Relaxed surfaces of Al8BC5 (R-3m)

Miller indices refer to the conventional cell with roughly a = 3.4 Å, c = 50.5 Å. A slab's termination, or an adsorbate's site, needn't be the most stable one. Unless it was free, the lattice is the bulk crystal's, which may come from another functional.

A (0001) slab with NH3 added as an adsorbate (Al32B4C20H3N), relaxed in RPBE with the first 28 atoms held:
60
Lattice="6.804 0 0 -3.402 5.8924 0 0 0 29.0981" pbc="T T F"
Al 0 0 5.83
Al 3.402 0 5.83
Al -1.701 2.946 5.83
Al 1.701 2.946 5.83
C 0 1.964 6.026
C 3.402 1.964 6.026
C -1.701 4.91 6.026
C 1.701 4.91 6.026
Al 0 1.964 7.997
Al 3.402 1.964 7.997
Al -1.701 4.91 7.997
Al 1.701 4.91 7.997
C 0 0 9.004
C 3.402 0 9.004
C -1.701 2.946 9.004
C 1.701 2.946 9.004
Al 1.701 0.982 10.015
Al 5.103 0.982 10.015
Al 0 3.928 10.015
Al 3.402 3.928 10.015
C 1.701 0.982 11.956
C 5.103 0.982 11.956
C 0 3.928 11.956
C 3.402 3.928 11.956
Al 0 0 12.306
Al 3.402 0 12.306
Al -1.701 2.946 12.306
Al 1.701 2.946 12.306
Al 1.701 0.982 14.184
Al 5.103 0.983 14.178
Al -0.001 3.928 14.178
Al 3.403 3.928 14.178
C -1.701 2.946 14.477
C 1.701 2.948 14.465
C 0.001 5.892 14.465
C 3.401 5.892 14.465
Al 1.701 2.953 16.435
Al 0.006 5.889 16.435
Al 3.396 5.889 16.435
Al -1.701 2.946 16.454
B 1.701 0.982 17.5
B 5.103 0.979 17.547
B 0.002 3.93 17.547
B 3.4 3.93 17.547
Al 0.037 1.943 18.645
Al 3.365 1.943 18.645
Al 1.701 4.91 18.648
Al -1.701 4.954 18.645
C 0.008 1.96 20.634
C 3.394 1.96 20.634
C -1.701 4.919 20.634
C 1.701 4.91 20.659
Al 5.103 0.991 20.762
Al -0.008 3.924 20.762
Al 3.41 3.924 20.762
Al 1.701 0.982 21.024
N 1.701 0.982 23.163
H 0.861 0.524 23.524
H 2.518 0.484 23.524
H 1.724 1.938 23.524

A (0001) slab with NH3 added as an adsorbate (Al32B4C20H3N), relaxed in RPBE with the first 28 atoms held:
60
Lattice="6.804 0 0 -3.402 5.8924 0 0 0 29.0981" pbc="T T F"
Al 1.701 0.982 5.79
Al 5.103 0.982 5.79
Al 0 3.928 5.79
Al 3.402 3.928 5.79
C 0 1.964 5.966
C 3.402 1.964 5.966
C -1.701 4.91 5.966
C 1.701 4.91 5.966
Al 0 1.964 7.964
Al 3.402 1.964 7.964
Al -1.701 4.91 7.964
Al 1.701 4.91 7.964
B 1.701 0.982 9.068
B 5.103 0.982 9.068
B 0 3.928 9.068
B 3.402 3.928 9.068
Al 0 0 10.155
Al 3.402 0 10.155
Al -1.701 2.946 10.155
Al 1.701 2.946 10.155
C 0 0 12.128
C 3.402 0 12.128
C -1.701 2.946 12.128
C 1.701 2.946 12.128
Al 1.701 0.982 12.419
Al 5.103 0.982 12.419
Al 0 3.928 12.419
Al 3.402 3.928 12.419
Al 0 0 14.288
Al -1.7 2.947 14.288
Al 1.7 2.947 14.288
Al 0 5.891 14.288
C 1.701 0.982 14.64
C 5.103 0.982 14.64
C 3.402 3.928 14.64
C 0 3.928 14.654
Al 1.706 0.985 16.576
Al 5.098 0.985 16.576
Al 0 3.928 16.597
Al 3.402 3.923 16.576
C 0 0 17.579
C 3.402 0.006 17.598
C 1.706 2.943 17.598
C 5.098 2.943 17.598
Al 0 1.934 18.601
Al 3.402 1.964 18.592
Al -1.727 4.925 18.601
Al 1.727 4.925 18.601
C 0 1.959 20.565
C 3.402 1.964 20.577
C -1.705 4.913 20.565
C 1.705 4.913 20.565
Al -1.691 2.951 20.718
Al 1.692 2.952 20.718
Al 0 5.881 20.718
Al 0 0 20.939
N 0 0 23.085
H 5.95 0.432 23.445
H 0.801 0.523 23.445
H 3.455 4.937 23.445
